Relaxed structures from a DFT study of these cases:
- a single Ru adatom on 4H-SiC(0001), with one H on each top Si atom
- a 2-atom Ru cluster on 4H-SiC(0001), with one H on each top Si atom
- a 3-atom Ru cluster on 4H-SiC(0001), with one H on each top Si atom

They can include metastable forms and reference structures, such as a clean host or a free molecule. Learned potentials proposed many of the starting structures, and made any amorphous part.

A slab (C48H24RuSi48, net moment 2 μB), relaxed in r2SCAN+rVV10 with the first 36 atoms held:
121
Lattice="10.6518 0 0 -5.3259 9.2248 0 0 0 29.3" pbc="T T F"
H 0 0 2
H 5.326 0 2
H 2.663 1.537 2
H 7.989 1.537 2
H 0 3.075 2
H 5.326 3.075 2
H -2.663 4.612 2
H 2.663 4.612 2
H 0 6.15 2
H 5.326 6.15 2
H -2.663 7.687 2
H 2.663 7.687 2
C 0 0 3.098
C 5.326 0 3.098
C 2.663 1.537 3.098
C 7.989 1.537 3.098
C 0 3.075 3.098
C 5.326 3.075 3.098
C -2.663 4.612 3.098
C 2.663 4.612 3.098
C 0 6.15 3.098
C 5.326 6.15 3.098
C -2.663 7.687 3.098
C 2.663 7.687 3.098
Si 3.551 0 3.729
Si 8.876 0 3.729
Si 0.888 1.537 3.729
Si 6.214 1.537 3.729
Si -1.775 3.075 3.729
Si 3.551 3.075 3.729
Si 0.888 4.612 3.729
Si 6.214 4.612 3.729
Si -1.775 6.15 3.729
Si 3.551 6.15 3.729
Si -4.438 7.687 3.729
Si 0.888 7.687 3.729
C 3.551 0.001 5.615
C 8.876 -0.001 5.618
C 0.888 1.537 5.62
C 6.216 1.541 5.614
C -1.774 3.075 5.618
C 3.551 3.074 5.62
C 0.89 4.609 5.615
C 6.215 4.613 5.618
C -1.775 6.15 5.615
C 3.55 6.149 5.618
C 0.888 7.687 5.615
C 6.21 7.687 5.614
Si -0.001 0 6.247
Si 5.328 0.004 6.237
Si 2.664 1.536 6.25
Si 7.99 1.538 6.246
Si 0.001 3.075 6.249
Si 5.327 3.075 6.247
Si -2.661 4.613 6.247
Si 2.663 4.612 6.249
Si 0.002 6.146 6.239
Si 5.325 6.149 6.246
Si -2.668 7.688 6.237
Si 2.662 7.686 6.247
C 5.329 0.006 8.114
C 10.651 -0.001 8.131
C 2.665 1.534 8.138
C 7.99 1.538 8.129
C 0.001 3.075 8.135
C 5.327 3.075 8.131
C -2.661 4.614 8.133
C 2.662 4.612 8.135
C 0.003 6.146 8.118
C 5.325 6.149 8.13
C -2.67 7.688 8.114
C 2.661 7.686 8.133
Si -0.889 7.691 8.717
Si 7.1 0.001 8.763
Si -0.887 1.537 8.767
Si 4.443 1.536 8.767
Si 1.777 3.072 8.773
Si 7.102 3.075 8.765
Si -0.886 4.614 8.77
Si 4.438 4.612 8.767
Si 1.773 6.149 8.77
Si -3.551 6.152 8.763
Si 4.437 7.687 8.765
Si -3.552 9.22 8.768
C -0.876 7.67 10.558
C 7.101 0.003 10.658
C -0.887 1.538 10.659
C 4.448 1.538 10.669
C 1.781 3.066 10.664
C 7.104 3.077 10.654
C -0.884 4.613 10.676
C 4.438 4.612 10.659
C 1.773 6.147 10.676
C 7.099 6.152 10.659
C 4.435 7.686 10.655
C -3.557 9.216 10.669
Si -0.013 6.173 11.242
Si 2.671 1.522 11.292
Si 7.989 1.541 11.274
Si 0.006 3.07 11.282
Si 5.332 3.079 11.277
Si 2.664 4.604 11.282
Si 7.986 4.614 11.283
Si 5.323 6.152 11.275
Si -2.652 7.682 11.262
Si 2.662 7.691 11.283
Si -0.001 9.213 11.261
Si 5.319 9.222 11.278
H 2.664 1.537 12.782
H 7.987 1.543 12.764
H 0.007 3.064 12.772
H 5.338 3.084 12.767
H 2.669 4.601 12.772
H 7.968 4.594 12.77
H 5.321 6.154 12.765
H -0.087 6.295 12.822
H 2.686 7.697 12.77
H 5.311 9.219 12.768
Ru -1.04 7.937 12.901
H 0.316 9.082 12.937
H -2.68 7.301 12.954

A slab (C48H24RuSi48, net moment 2 μB), relaxed in r2SCAN+rVV10 with the first 36 atoms held:
121
Lattice="10.6518 0 0 -5.3259 9.2248 0 0 0 29.3" pbc="T T F"
H 0 0 2
H 5.326 0 2
H 2.663 1.537 2
H 7.989 1.537 2
H 0 3.075 2
H 5.326 3.075 2
H -2.663 4.612 2
H 2.663 4.612 2
H 0 6.15 2
H 5.326 6.15 2
H -2.663 7.687 2
H 2.663 7.687 2
C 0 0 3.098
C 5.326 0 3.098
C 2.663 1.537 3.098
C 7.989 1.537 3.098
C 0 3.075 3.098
C 5.326 3.075 3.098
C -2.663 4.612 3.098
C 2.663 4.612 3.098
C 0 6.15 3.098
C 5.326 6.15 3.098
C -2.663 7.687 3.098
C 2.663 7.687 3.098
Si 3.551 0 3.729
Si 8.876 0 3.729
Si 0.888 1.537 3.729
Si 6.214 1.537 3.729
Si -1.775 3.075 3.729
Si 3.551 3.075 3.729
Si 0.888 4.612 3.729
Si 6.214 4.612 3.729
Si -1.775 6.15 3.729
Si 3.551 6.15 3.729
Si -4.438 7.687 3.729
Si 0.888 7.687 3.729
C 3.551 -0.001 5.62
C 8.878 0 5.618
C 0.89 1.534 5.615
C 6.215 1.538 5.618
C -1.775 3.075 5.615
C 3.55 3.074 5.618
C 0.888 4.612 5.615
C 6.21 4.612 5.614
C 3.55 6.149 5.618
C -1.775 6.15 5.615
C -4.438 7.687 5.62
C 0.89 7.69 5.614
Si 0.001 0 6.249
Si 5.327 0 6.247
Si 2.663 1.537 6.249
Si 7.991 1.538 6.248
Si 0.003 3.071 6.239
Si 5.325 3.075 6.246
Si 2.662 4.611 6.247
Si 7.984 4.613 6.238
Si 5.325 6.15 6.247
Si 0.002 6.154 6.238
Si -2.662 7.686 6.25
Si 2.664 7.688 6.246
C 0.001 0.001 8.136
C 5.327 0.001 8.131
C 2.662 1.537 8.136
C 7.991 1.539 8.134
C 0.003 3.071 8.119
C 5.326 3.075 8.13
C 2.661 4.611 8.134
C 7.982 4.613 8.114
C 5.325 6.149 8.131
C 0.003 6.156 8.115
C -2.661 7.684 8.139
C 2.664 7.688 8.13
Si -0.889 4.616 8.717
Si 7.102 0.001 8.766
Si -0.886 1.54 8.77
Si 4.439 1.538 8.768
Si 1.773 3.074 8.77
Si 7.101 3.077 8.764
Si 4.437 4.612 8.766
Si 7.1 6.145 8.768
Si 1.774 6.151 8.764
Si -0.883 7.686 8.768
Si 4.438 7.687 8.767
Si -3.549 9.222 8.773
C -0.876 4.595 10.558
C 7.104 0.003 10.655
C -0.884 1.538 10.677
C 4.438 1.538 10.66
C 1.773 3.072 10.677
C 7.099 3.077 10.66
C 4.435 4.612 10.655
C 7.096 6.141 10.669
C 1.775 6.153 10.66
C -0.878 7.688 10.67
C 4.439 7.688 10.66
C -3.545 9.216 10.665
Si -0.014 3.098 11.243
Si 5.332 0.004 11.279
Si 2.664 1.53 11.283
Si 7.986 1.54 11.284
Si 5.323 3.077 11.276
Si -2.652 4.608 11.263
Si 2.663 4.616 11.284
Si -0.002 6.138 11.263
Si 5.319 6.147 11.278
Si -2.654 7.672 11.293
Si 2.663 7.691 11.275
Si -5.32 9.22 11.283
H 5.338 0.01 12.769
H 2.669 1.526 12.774
H 7.968 1.52 12.772
H 5.321 3.079 12.766
H -0.087 3.224 12.825
H 2.688 4.622 12.772
H 5.312 6.144 12.769
H -2.663 7.686 12.783
H 2.662 7.694 12.766
H -5.319 9.214 12.774
Ru -1.037 4.865 12.904
H 0.329 5.989 12.949
H 7.961 4.248 12.954

A slab (C48H24RuSi48, net moment 2 μB), relaxed in PBEsol with the first 36 atoms held:
121
Lattice="10.6518 0 0 -5.3259 9.2248 0 0 0 29.3" pbc="T T F"
H 0 0 2
H 5.326 0 2
H 2.663 1.537 2
H 7.989 1.537 2
H 0 3.075 2
H 5.326 3.075 2
H -2.663 4.612 2
H 2.663 4.612 2
H 0 6.15 2
H 5.326 6.15 2
H -2.663 7.687 2
H 2.663 7.687 2
C 0 0 3.098
C 5.326 0 3.098
C 2.663 1.537 3.098
C 7.989 1.537 3.098
C 0 3.075 3.098
C 5.326 3.075 3.098
C -2.663 4.612 3.098
C 2.663 4.612 3.098
C 0 6.15 3.098
C 5.326 6.15 3.098
C -2.663 7.687 3.098
C 2.663 7.687 3.098
Si 3.551 0 3.729
Si 8.876 0 3.729
Si 0.888 1.537 3.729
Si 6.214 1.537 3.729
Si -1.775 3.075 3.729
Si 3.551 3.075 3.729
Si 0.888 4.612 3.729
Si 6.214 4.612 3.729
Si -1.775 6.15 3.729
Si 3.551 6.15 3.729
Si -4.438 7.687 3.729
Si 0.888 7.687 3.729
C 3.551 -0.001 5.621
C 8.878 0 5.619
C 0.89 1.534 5.615
C 6.215 1.538 5.619
C -1.775 3.075 5.616
C 3.55 3.074 5.619
C 0.888 4.612 5.616
C 6.209 4.612 5.614
C 3.55 6.149 5.619
C -1.776 6.151 5.616
C -4.438 7.687 5.621
C 0.89 7.691 5.614
Si 5.327 0 6.249
Si 7.991 1.538 6.249
Si 0.003 3.07 6.24
Si 5.325 3.074 6.248
Si 2.662 4.611 6.249
Si 7.984 4.613 6.238
Si 5.326 6.15 6.249
Si 0.003 6.155 6.238
Si 2.664 7.688 6.248
Si 0.001 0 6.252
Si 2.662 1.537 6.252
Si -2.662 7.686 6.253
C 0.002 0.002 8.14
C 5.327 0.001 8.135
C 2.661 1.537 8.14
C 7.992 1.538 8.137
C 0.003 3.07 8.12
C 5.325 3.074 8.133
C 2.661 4.611 8.137
C 7.981 4.613 8.116
C 5.325 6.15 8.135
C 0.004 6.157 8.116
C -2.661 7.684 8.144
C 2.664 7.688 8.132
Si -0.89 4.616 8.713
Si 7.103 0.001 8.77
Si -0.885 1.541 8.776
Si 4.438 1.538 8.772
Si 1.772 3.075 8.776
Si 7.1 3.076 8.766
Si 4.437 4.612 8.77
Si 7.1 6.145 8.774
Si 1.775 6.151 8.766
Si -0.882 7.686 8.774
Si 4.439 7.688 8.772
Si -3.549 9.222 8.779
C -0.882 4.603 10.555
C 7.104 0.004 10.659
C -0.883 1.541 10.685
C 4.437 1.538 10.665
C 1.77 3.073 10.685
C 7.096 3.075 10.662
C 4.434 4.612 10.66
C 7.095 6.141 10.678
C 1.778 6.154 10.662
C -0.876 7.688 10.678
C 4.439 7.689 10.665
C -3.544 9.214 10.672
Si -0.018 3.107 11.249
Si 5.333 0.007 11.286
Si 2.663 1.529 11.29
Si 7.986 1.541 11.292
Si 5.322 3.078 11.281
Si -2.653 4.602 11.26
Si 2.662 4.617 11.292
Si 0.005 6.136 11.26
Si 5.317 6.147 11.286
Si -2.654 7.671 11.303
Si 2.663 7.693 11.281
Si -5.319 9.221 11.29
H 5.341 0.015 12.789
H 2.671 1.523 12.794
H 7.962 1.523 12.792
H 5.323 3.08 12.784
H 2.688 4.628 12.792
H 5.305 6.145 12.789
H -2.659 7.68 12.806
H 2.66 7.693 12.784
H -5.317 9.211 12.794
H -0.09 3.231 12.876
Ru -0.994 4.796 12.871
H 8.027 4.167 12.969
H 0.363 5.898 12.967

A slab (C48H24RuSi48, net moment 2 μB), relaxed in rev-vdW-DF2 with the first 36 atoms held:
121
Lattice="10.6518 0 0 -5.3259 9.2248 0 0 0 29.3" pbc="T T F"
H 0 0 2
H 5.326 0 2
H 2.663 1.537 2
H 7.989 1.537 2
H 0 3.075 2
H 5.326 3.075 2
H -2.663 4.612 2
H 2.663 4.612 2
H 0 6.15 2
H 5.326 6.15 2
H -2.663 7.687 2
H 2.663 7.687 2
C 0 0 3.098
C 5.326 0 3.098
C 2.663 1.537 3.098
C 7.989 1.537 3.098
C 0 3.075 3.098
C 5.326 3.075 3.098
C -2.663 4.612 3.098
C 2.663 4.612 3.098
C 0 6.15 3.098
C 5.326 6.15 3.098
C -2.663 7.687 3.098
C 2.663 7.687 3.098
Si 3.551 0 3.729
Si 8.876 0 3.729
Si 0.888 1.537 3.729
Si 6.214 1.537 3.729
Si -1.775 3.075 3.729
Si 3.551 3.075 3.729
Si 0.888 4.612 3.729
Si 6.214 4.612 3.729
Si -1.775 6.15 3.729
Si 3.551 6.15 3.729
Si -4.438 7.687 3.729
Si 0.888 7.687 3.729
C 3.551 -0.001 5.627
C 8.878 0 5.626
C 0.89 1.534 5.622
C 6.215 1.538 5.626
C -1.775 3.075 5.623
C 3.55 3.074 5.626
C 0.888 4.612 5.623
C 6.21 4.612 5.621
C 3.55 6.149 5.626
C -1.775 6.15 5.623
C -4.438 7.687 5.627
C 0.89 7.691 5.621
Si 0.001 0 6.263
Si 5.327 0.001 6.261
Si 2.663 1.537 6.263
Si 7.991 1.538 6.261
Si 0.003 3.071 6.253
Si 5.325 3.075 6.26
Si 2.662 4.611 6.261
Si 7.984 4.613 6.251
Si 5.325 6.15 6.261
Si 0.003 6.154 6.251
Si -2.662 7.686 6.264
Si 2.664 7.688 6.26
C 0.003 3.07 8.139
C 7.982 4.613 8.135
C 0.003 6.157 8.135
C 0.001 0.001 8.157
C 5.327 0.001 8.152
C 2.662 1.537 8.157
C 7.991 1.539 8.155
C 5.325 3.075 8.151
C 2.661 4.611 8.155
C 5.325 6.15 8.152
C -2.661 7.685 8.16
C 2.664 7.688 8.151
Si -0.89 4.616 8.739
Si 7.102 0.001 8.792
Si -0.886 1.54 8.797
Si 4.438 1.538 8.794
Si 1.773 3.075 8.797
Si 7.101 3.076 8.79
Si 4.438 4.612 8.792
Si 7.1 6.146 8.795
Si 1.775 6.151 8.79
Si -0.883 7.687 8.795
Si 4.439 7.687 8.794
Si -3.549 9.222 8.8
C -0.878 4.597 10.59
C 7.104 0.002 10.688
C -0.884 1.539 10.711
C 4.438 1.538 10.695
C 1.773 3.073 10.711
C 7.099 3.076 10.693
C 4.435 4.612 10.688
C 7.096 6.142 10.703
C 1.776 6.153 10.693
C -0.878 7.689 10.703
C 4.439 7.688 10.695
C -3.545 9.216 10.699
Si 5.332 0.005 11.32
Si 2.664 1.53 11.325
Si 7.986 1.539 11.326
Si -0.015 3.1 11.282
Si 5.323 3.077 11.317
Si -2.652 4.607 11.3
Si 2.663 4.616 11.326
Si -0.001 6.138 11.3
Si 5.319 6.147 11.32
Si -2.654 7.672 11.336
Si 2.663 7.691 11.317
Si -5.319 9.22 11.325
H 5.338 0.009 12.82
H 2.668 1.526 12.825
H 7.966 1.517 12.823
H 5.321 3.08 12.817
H 2.692 4.622 12.823
H 5.312 6.144 12.82
H -2.662 7.686 12.836
H 2.661 7.694 12.817
H -5.319 9.215 12.825
H -0.087 3.225 12.882
Ru -1.024 4.846 12.95
H 7.98 4.211 13.008
H 0.349 5.961 13.005

A slab (C48H24Ru2Si48), relaxed in r2SCAN+rVV10 with the first 36 atoms held:
122
Lattice="10.6518 0 0 -5.3259 9.2248 0 0 0 29.3" pbc="T T F"
H 0 0 2
H 5.326 0 2
H 2.663 1.537 2
H 7.989 1.537 2
H 0 3.075 2
H 5.326 3.075 2
H -2.663 4.612 2
H 2.663 4.612 2
H 0 6.15 2
H 5.326 6.15 2
H -2.663 7.687 2
H 2.663 7.687 2
C 0 0 3.098
C 5.326 0 3.098
C 2.663 1.537 3.098
C 7.989 1.537 3.098
C 0 3.075 3.098
C 5.326 3.075 3.098
C -2.663 4.612 3.098
C 2.663 4.612 3.098
C 0 6.15 3.098
C 5.326 6.15 3.098
C -2.663 7.687 3.098
C 2.663 7.687 3.098
Si 3.551 0 3.729
Si 8.876 0 3.729
Si 0.888 1.537 3.729
Si 6.214 1.537 3.729
Si -1.775 3.075 3.729
Si 3.551 3.075 3.729
Si 0.888 4.612 3.729
Si 6.214 4.612 3.729
Si -1.775 6.15 3.729
Si 3.551 6.15 3.729
Si -4.438 7.687 3.729
Si 0.888 7.687 3.729
C 8.872 0 5.616
C 0.887 1.537 5.612
C 6.211 1.537 5.623
C 3.554 3.079 5.61
C 8.872 3.073 5.616
C 0.887 4.612 5.619
C 6.214 4.614 5.622
C -1.773 6.145 5.617
C 3.553 6.154 5.617
C -4.439 7.687 5.619
C 0.888 7.685 5.622
C -1.772 9.219 5.61
Si 10.645 0 6.239
Si 2.669 1.536 6.222
Si -0.007 3.072 6.239
Si 2.666 4.617 6.239
Si -2.66 7.68 6.239
Si 7.986 1.536 6.252
Si 5.325 3.076 6.251
Si 7.989 4.61 6.252
Si -0.001 6.147 6.253
Si 5.326 6.15 6.253
Si 2.663 7.687 6.251
Si -0.001 9.22 6.251
C 10.645 0.001 8.119
C 2.673 1.535 8.084
C 7.986 1.536 8.141
C -0.007 3.069 8.119
C 5.324 3.077 8.14
C -2.662 4.61 8.14
C 2.664 4.617 8.118
C -0.002 6.146 8.146
C 5.324 6.149 8.145
C -2.662 7.679 8.118
C 2.664 7.686 8.14
C -0.002 9.218 8.141
Si 1.78 0.007 8.707
Si 1.78 3.062 8.707
Si 4.435 1.535 8.763
Si 9.764 1.534 8.775
Si 7.099 3.073 8.778
Si -0.885 4.603 8.778
Si 4.43 4.612 8.78
Si -3.55 6.148 8.773
Si 1.775 6.147 8.774
Si -0.896 7.683 8.78
Si 4.441 7.691 8.777
Si 1.773 9.221 8.778
C 1.796 0.007 10.53
C 1.796 3.066 10.53
C -0.884 1.535 10.696
C 4.459 1.535 10.663
C 7.099 3.077 10.671
C -0.884 4.602 10.686
C 4.425 4.616 10.693
C -3.55 6.149 10.674
C 1.776 6.149 10.677
C -0.901 7.679 10.694
C 4.441 7.693 10.684
C 1.774 9.22 10.671
Si 2.627 4.577 11.232
Si -2.7 7.721 11.233
Si 2.691 1.536 11.25
Si 7.986 1.537 11.294
Si 0.057 3.073 11.257
Si 5.324 3.075 11.297
Si -2.662 4.609 11.294
Si 0 6.141 11.308
Si 5.326 6.156 11.307
Si 2.665 7.69 11.295
Si -5.269 9.222 11.258
Si -0.002 9.222 11.297
H 5.335 0.006 12.787
Ru 1.729 0.087 12.847
H 7.965 1.537 12.784
Ru 1.728 2.979 12.847
H 5.333 3.065 12.787
H 7.98 4.612 12.784
H 5.329 6.141 12.794
H 0.001 6.155 12.796
H 2.656 7.689 12.785
H 2.403 4.593 12.895
H -2.933 7.697 12.899
H 0.925 1.535 13.45
H 1.611 3.07 14.446
H -3.711 9.217 14.447

A slab (C48H24Ru2Si48), relaxed in PBEsol with the first 36 atoms held:
122
Lattice="10.6518 0 0 -5.3259 9.2248 0 0 0 29.3" pbc="T T F"
H 0 0 2
H 5.326 0 2
H 2.663 1.537 2
H 7.989 1.537 2
H 0 3.075 2
H 5.326 3.075 2
H -2.663 4.612 2
H 2.663 4.612 2
H 0 6.15 2
H 5.326 6.15 2
H -2.663 7.687 2
H 2.663 7.687 2
C 0 0 3.098
C 5.326 0 3.098
C 2.663 1.537 3.098
C 7.989 1.537 3.098
C 0 3.075 3.098
C 5.326 3.075 3.098
C -2.663 4.612 3.098
C 2.663 4.612 3.098
C 0 6.15 3.098
C 5.326 6.15 3.098
C -2.663 7.687 3.098
C 2.663 7.687 3.098
Si 3.551 0 3.729
Si 8.876 0 3.729
Si 0.888 1.537 3.729
Si 6.214 1.537 3.729
Si -1.775 3.075 3.729
Si 3.551 3.075 3.729
Si 0.888 4.612 3.729
Si 6.214 4.612 3.729
Si -1.775 6.15 3.729
Si 3.551 6.15 3.729
Si -4.438 7.687 3.729
Si 0.888 7.687 3.729
C 8.871 0.001 5.617
C 0.887 1.537 5.612
C 6.211 1.537 5.623
C 3.555 3.08 5.61
C 8.871 3.074 5.617
C 0.888 4.612 5.619
C 6.215 4.615 5.623
C -1.772 6.145 5.617
C 3.554 6.155 5.617
C -4.438 7.687 5.619
C 0.889 7.685 5.623
C -1.771 9.219 5.61
Si 10.645 0.002 6.24
Si 2.67 1.537 6.221
Si -0.006 3.073 6.241
Si 2.667 4.618 6.241
Si -2.659 7.681 6.241
Si 7.987 1.537 6.254
Si 5.326 3.078 6.253
Si -2.662 4.612 6.255
Si 0.001 6.148 6.256
Si 5.327 6.151 6.256
Si 2.664 7.688 6.255
Si 0 9.221 6.253
C 10.646 0.003 8.121
C 2.676 1.537 8.084
C 7.987 1.537 8.143
C -0.006 3.071 8.121
C 5.325 3.081 8.143
C -2.66 4.612 8.145
C 2.666 4.619 8.121
C -2.66 7.68 8.121
C 2.666 7.687 8.145
C -0.001 9.219 8.143
C 0 6.148 8.151
C 5.326 6.151 8.15
Si 1.782 0.01 8.705
Si 1.783 3.065 8.705
Si -0.888 1.537 8.777
Si 4.439 1.537 8.763
Si 7.1 3.076 8.781
Si -0.883 4.605 8.783
Si 4.431 4.615 8.787
Si 1.778 6.148 8.78
Si -3.548 6.151 8.78
Si -0.895 7.685 8.787
Si 4.443 7.694 8.782
Si 1.774 9.223 8.781
C 1.799 0.011 10.531
C 1.8 3.064 10.531
C -0.888 1.537 10.699
C 4.467 1.537 10.66
C 7.1 3.079 10.674
C -0.882 4.601 10.693
C 4.427 4.621 10.701
C 1.779 6.149 10.684
C -3.547 6.15 10.684
C -0.899 7.678 10.701
C 4.443 7.697 10.691
C 1.774 9.22 10.674
Si 2.701 1.538 11.237
Si 2.627 4.575 11.243
Si -2.699 7.725 11.244
Si 0.058 0.004 11.257
Si 7.981 1.537 11.299
Si 0.058 3.069 11.257
Si 5.324 3.078 11.303
Si -2.661 4.608 11.302
Si 0.003 6.139 11.317
Si 5.329 6.16 11.316
Si 2.665 7.691 11.301
Si -0.002 9.221 11.304
H 5.337 0.012 12.805
Ru 1.74 0.099 12.836
H 7.958 1.537 12.801
Ru 1.738 2.977 12.836
H 5.337 3.063 12.805
H 7.98 4.607 12.805
H 0.007 6.15 12.817
H 5.332 6.151 12.817
H 2.655 7.692 12.804
H 2.369 4.587 12.947
H -2.956 7.714 12.949
H 0.966 1.538 13.508
H 1.622 0.011 14.44
H 1.62 3.066 14.439

A slab (C48H24Ru2Si48), relaxed in rev-vdW-DF2 with the first 36 atoms held:
122
Lattice="10.6518 0 0 -5.3259 9.2248 0 0 0 29.3" pbc="T T F"
H 0 0 2
H 5.326 0 2
H 2.663 1.537 2
H 7.989 1.537 2
H 0 3.075 2
H 5.326 3.075 2
H -2.663 4.612 2
H 2.663 4.612 2
H 0 6.15 2
H 5.326 6.15 2
H -2.663 7.687 2
H 2.663 7.687 2
C 0 0 3.098
C 5.326 0 3.098
C 2.663 1.537 3.098
C 7.989 1.537 3.098
C 0 3.075 3.098
C 5.326 3.075 3.098
C -2.663 4.612 3.098
C 2.663 4.612 3.098
C 0 6.15 3.098
C 5.326 6.15 3.098
C -2.663 7.687 3.098
C 2.663 7.687 3.098
Si 3.551 0 3.729
Si 8.876 0 3.729
Si 0.888 1.537 3.729
Si 6.214 1.537 3.729
Si -1.775 3.075 3.729
Si 3.551 3.075 3.729
Si 0.888 4.612 3.729
Si 6.214 4.612 3.729
Si -1.775 6.15 3.729
Si 3.551 6.15 3.729
Si -4.438 7.687 3.729
Si 0.888 7.687 3.729
C 8.872 0.001 5.624
C 0.887 1.537 5.619
C 6.212 1.537 5.63
C 3.554 3.08 5.618
C 8.872 3.074 5.624
C 0.887 4.612 5.626
C 6.214 4.614 5.629
C -1.773 6.145 5.624
C 3.553 6.154 5.624
C -4.438 7.687 5.626
C 0.888 7.685 5.629
C -1.772 9.22 5.618
Si 2.67 1.537 6.236
Si 10.646 0.001 6.253
Si 7.987 1.537 6.266
Si -0.006 3.073 6.253
Si 5.326 3.078 6.265
Si -2.662 4.611 6.266
Si 2.667 4.618 6.254
Si 0 6.148 6.267
Si 5.326 6.151 6.267
Si -2.659 7.681 6.254
Si 2.664 7.688 6.266
Si 0 9.222 6.265
C 10.646 0.003 8.139
C 2.675 1.537 8.105
C -0.006 3.071 8.139
C 2.666 4.619 8.14
C -2.66 7.681 8.14
C 7.987 1.537 8.162
C 5.325 3.079 8.161
C -2.661 4.612 8.162
C 0 6.149 8.166
C 5.325 6.151 8.166
C 2.665 7.688 8.162
C -0.001 9.22 8.161
Si 1.782 0.01 8.73
Si 1.782 3.065 8.73
Si -0.887 1.537 8.799
Si 4.438 1.537 8.789
Si 7.101 3.076 8.805
Si -0.884 4.606 8.803
Si 4.432 4.614 8.807
Si 1.777 6.149 8.801
Si -3.549 6.15 8.801
Si -0.894 7.685 8.807
Si 4.442 7.693 8.803
Si 1.775 9.224 8.805
C 1.798 0.009 10.563
C 1.798 3.067 10.563
C -0.885 1.537 10.726
C 4.463 1.537 10.695
C 7.101 3.078 10.705
C -0.883 4.605 10.718
C 4.429 4.619 10.726
C -3.549 6.149 10.711
C 1.777 6.151 10.711
C -0.898 7.681 10.727
C 4.443 7.695 10.718
C 1.775 9.221 10.705
Si 0.056 0 11.293
Si 2.695 1.537 11.286
Si 7.985 1.538 11.336
Si 0.055 3.074 11.293
Si 5.325 3.077 11.34
Si -2.66 4.609 11.337
Si 2.63 4.578 11.274
Si -2.696 7.722 11.275
Si 2.666 7.691 11.337
Si -0.001 9.222 11.34
Si 0.001 6.142 11.35
Si 5.327 6.157 11.35
H 5.338 0.008 12.839
H 7.97 1.538 12.836
H 5.337 3.067 12.839
H 7.985 4.61 12.837
H 5.326 6.145 12.847
H 0 6.154 12.847
H 2.66 7.689 12.837
Ru 1.726 0.09 12.899
Ru 1.726 2.981 12.899
H 2.422 4.599 12.952
H -2.909 7.697 12.956
H 0.88 1.537 13.484
H 1.63 0.009 14.511
H 1.628 3.06 14.511

A slab (C48H24Ru3Si48, net moment 2 μB), relaxed in r2SCAN+rVV10 with the first 36 atoms held:
123
Lattice="10.6518 0 0 -5.3259 9.2248 0 0 0 29.3" pbc="T T F"
H 0 0 2
H 5.326 0 2
H 2.663 1.537 2
H 7.989 1.537 2
H 0 3.075 2
H 5.326 3.075 2
H -2.663 4.612 2
H 2.663 4.612 2
H 0 6.15 2
H 5.326 6.15 2
H -2.663 7.687 2
H 2.663 7.687 2
C 0 0 3.098
C 5.326 0 3.098
C 2.663 1.537 3.098
C 7.989 1.537 3.098
C 0 3.075 3.098
C 5.326 3.075 3.098
C -2.663 4.612 3.098
C 2.663 4.612 3.098
C 0 6.15 3.098
C 5.326 6.15 3.098
C -2.663 7.687 3.098
C 2.663 7.687 3.098
Si 3.551 0 3.729
Si 8.876 0 3.729
Si 0.888 1.537 3.729
Si 6.214 1.537 3.729
Si -1.775 3.075 3.729
Si 3.551 3.075 3.729
Si 0.888 4.612 3.729
Si 6.214 4.612 3.729
Si -1.775 6.15 3.729
Si 3.551 6.15 3.729
Si -4.438 7.687 3.729
Si 0.888 7.687 3.729
C 8.872 0 5.614
C 0.888 1.537 5.609
C 6.208 1.537 5.619
C 3.553 3.079 5.615
C 8.872 3.075 5.615
C 0.89 4.617 5.614
C 6.214 4.612 5.622
C -1.773 6.146 5.62
C 3.553 6.153 5.62
C -4.436 7.682 5.614
C 0.888 7.687 5.622
C -1.773 9.221 5.615
Si 2.667 1.537 6.231
Si 7.982 1.537 6.242
Si -0.001 3.079 6.23
Si 2.666 4.617 6.245
Si -2.66 7.683 6.245
Si 5.325 9.221 6.23
Si 5.326 3.077 6.253
Si -2.663 4.611 6.253
Si 0.002 6.15 6.254
Si 5.327 6.149 6.254
Si 2.663 7.688 6.254
Si 0 9.223 6.253
C 2.67 1.537 8.1
C 7.981 1.537 8.123
C -0.001 3.08 8.098
C 5.327 3.077 8.146
C -2.663 4.612 8.145
C 2.664 4.615 8.13
C 5.327 6.149 8.146
C 0.001 6.151 8.146
C -2.662 7.684 8.13
C 2.663 7.688 8.145
C 0.001 9.222 8.146
C 5.325 9.219 8.098
Si 1.771 0.011 8.724
Si -0.881 1.537 8.709
Si 1.771 3.064 8.724
Si 7.105 0.002 8.781
Si 4.436 1.537 8.77
Si 7.104 3.073 8.781
Si -0.884 4.607 8.774
Si 4.435 4.612 8.782
Si 1.776 6.147 8.78
Si -3.55 6.152 8.781
Si -0.891 7.688 8.782
Si 4.442 7.693 8.774
C 9.761 1.538 10.544
C 1.774 0.009 10.561
C 1.774 3.066 10.561
C 7.108 0.002 10.693
C 4.459 1.537 10.667
C 7.108 3.073 10.693
C -0.891 4.619 10.674
C 4.433 4.611 10.694
C 1.776 6.146 10.69
C -3.55 6.154 10.69
C -0.894 7.688 10.694
C 4.435 7.68 10.674
Si 8.042 1.537 11.236
Si 2.634 4.569 11.232
Si -2.692 7.73 11.232
Si 5.326 0.004 11.308
Si 2.694 1.537 11.272
Si -0.008 3.077 11.273
Si 5.327 3.07 11.308
Si -2.655 4.614 11.306
Si -0.003 6.144 11.309
Si 5.323 6.156 11.309
Si 2.671 7.685 11.306
Si 5.318 9.223 11.273
H 5.329 0.011 12.798
H 5.329 3.063 12.798
H -2.656 4.621 12.796
H -0.007 6.149 12.799
H 5.318 6.15 12.799
H 2.671 7.678 12.796
Ru 1.741 0.102 12.896
Ru -0.696 1.536 12.928
H 8.121 1.537 12.878
Ru 1.74 2.971 12.896
H 2.561 4.529 12.909
H -2.764 7.771 12.91
H 0.996 1.537 13.744
H 1.771 3.074 14.494
H -3.556 9.223 14.494
